Relaxed structures: I4/mmm In(001) on Fm-3m Rb2PtCl6(100)

9 cells of In(001) on 2 of Rb2PtCl6(100), with [010] along [001]; the film is strained by −0.9% and −0.9% in the plane and +2.2% along its normal. The learned potential PET-MAD placed the film on the substrate, for up to three pairs of terminations. DFT then relaxed up to 6 Å on each side of the interface, with the rest of the substrate held and the rest of the film rigid, and the same atoms of each slab alone.

The interface (Cl48In45Pt8Rb16), relaxed in r2SCAN+rVV10:
117
Lattice="6.9548 6.9548 0 -6.9548 6.9548 0 0 0 44.8" pbc="T T F"
Cl 3.47 3.472 6.501
Cl 3.47 10.427 6.501
Rb -3.486 6.951 6.82
Rb 3.469 6.951 6.82
Cl -1.814 1.831 8.877
Cl 1.82 1.824 8.888
Cl -1.819 5.121 8.878
Cl 1.814 5.113 8.882
Cl -1.814 8.786 8.877
Cl 1.82 8.779 8.888
Pt -3.476 10.428 8.857
Pt 3.479 10.428 8.857
Cl -1.819 12.076 8.878
Cl 1.814 12.068 8.882
Cl -3.473 3.474 11.188
Cl -3.473 10.429 11.188
Rb 0.003 3.474 11.34
Rb 0.003 10.429 11.34
Rb -3.476 6.95 11.398
Rb 3.479 6.95 11.398
Cl 0 6.952 11.514
Cl 0 13.907 11.514
Pt 0 0 13.85
Cl -1.65 1.65 13.85
Cl 1.65 1.65 13.85
Cl -5.305 5.305 13.85
Cl -1.65 5.305 13.85
Cl 1.65 5.305 13.85
Cl 5.305 5.305 13.85
Pt 0 6.955 13.85
Cl -1.65 8.604 13.85
Cl 1.65 8.604 13.85
Cl 0 0 16.183
Cl 0 6.955 16.183
Rb 0 3.477 16.308
Rb -3.477 6.955 16.308
Rb 3.477 6.955 16.308
Rb 0 10.432 16.308
Cl -3.477 3.477 16.435
Cl 3.477 3.477 16.435
Cl -1.828 1.828 18.767
Cl 1.828 1.828 18.767
Pt -3.477 3.477 18.767
Pt 3.477 3.477 18.767
Cl -5.127 5.127 18.767
Cl -1.828 5.127 18.767
Cl 1.828 5.127 18.767
Cl 5.127 5.127 18.767
Cl -1.828 8.783 18.767
Cl 1.828 8.783 18.767
Cl 3.475 3.477 21.099
Cl 3.476 10.432 21.099
Rb 0.002 3.478 21.182
Rb -3.481 6.95 21.22
Rb 3.472 6.96 21.22
Rb -0.002 10.432 21.178
Cl 0.004 0.005 21.316
Cl 0.004 6.951 21.319
Cl 5.265 5.331 23.638
Cl -1.69 8.578 23.643
Cl 5.28 8.592 23.648
Cl -5.298 5.317 23.66
Cl -1.675 5.316 23.65
Cl 1.672 5.332 23.67
Pt -0.01 6.955 23.673
Pt 6.945 6.954 23.67
Cl -5.283 8.578 23.669
Cl 1.656 8.593 23.664
Rb 0.004 3.476 25.598
Rb -0.048 10.434 25.587
Cl 6.925 6.948 26.073
Cl -0.027 6.956 26.076
In 3.286 3.445 28.602
In -3.67 5.717 28.592
In -1.382 8.068 28.647
In 3.283 8.129 28.585
In 1.01 1.121 28.724
In 1.011 5.769 28.744
In 5.57 5.779 28.669
In -1.368 3.443 29.058
In 0.996 10.399 29.112
In 3.297 5.734 31.242
In -3.659 8.109 31.234
In -1.374 5.843 31.306
In 1.002 8.012 31.34
In 5.583 8.002 31.306
In 1.003 12.787 31.341
In 0.991 3.442 31.408
In -1.379 10.396 31.369
In 3.316 10.398 31.434
In 0.998 1.12 33.859
In -1.321 3.438 33.859
In 3.316 3.438 33.859
In -3.639 5.757 33.859
In 0.998 5.757 33.859
In 5.634 5.757 33.859
In -1.321 8.075 33.859
In 3.316 8.075 33.859
In 0.997 10.393 33.859
In 0.997 3.432 36.232
In -1.321 5.751 36.232
In 3.315 5.751 36.232
In -3.64 8.069 36.232
In 0.997 8.069 36.232
In 5.633 8.069 36.232
In -1.321 10.387 36.232
In 3.315 10.387 36.232
In 0.997 12.706 36.232
In 0.997 1.118 38.621
In -1.321 3.436 38.621
In 3.315 3.436 38.621
In -3.639 5.755 38.621
In 0.997 5.755 38.621
In 5.634 5.754 38.621
In -1.321 8.073 38.621
In 3.315 8.073 38.621
In 0.997 10.391 38.621

The strained slab of I4/mmm In(001) alone (In45), relaxed in r2SCAN+rVV10:
45
Lattice="6.9548 6.9548 0 -6.9548 6.9548 0 0 0 23.04" pbc="T T F"
In 0.998 1.124 6.499
In -1.32 3.442 6.499
In 3.316 3.442 6.499
In -3.639 5.76 6.499
In 0.998 5.76 6.499
In 5.635 5.76 6.499
In -1.32 8.079 6.499
In 3.316 8.079 6.499
In 0.998 10.397 6.499
In 0.999 3.442 9.04
In -1.32 5.76 9.04
In 3.317 5.76 9.04
In -3.638 8.079 9.04
In 0.999 8.079 9.04
In 5.635 8.079 9.04
In -1.32 10.397 9.04
In 3.317 10.397 9.04
In 0.999 12.715 9.04
In 1 1.123 11.52
In -1.319 3.442 11.52
In 3.318 3.442 11.52
In -3.637 5.76 11.52
In 1 5.76 11.52
In 5.636 5.76 11.52
In -1.319 8.078 11.52
In 3.318 8.078 11.52
In 1 10.396 11.52
In 0.999 3.436 13.893
In -1.319 5.754 13.893
In 3.317 5.754 13.893
In -3.637 8.072 13.893
In 0.999 8.072 13.893
In 5.636 8.072 13.893
In -1.319 10.391 13.893
In 3.317 10.39 13.893
In 0.999 12.709 13.893
In 0.999 1.121 16.281
In -1.319 3.44 16.281
In 3.318 3.44 16.281
In -3.637 5.758 16.281
In 0.999 5.758 16.281
In 5.636 5.758 16.281
In -1.319 8.076 16.281
In 3.318 8.076 16.281
In 0.999 10.394 16.281
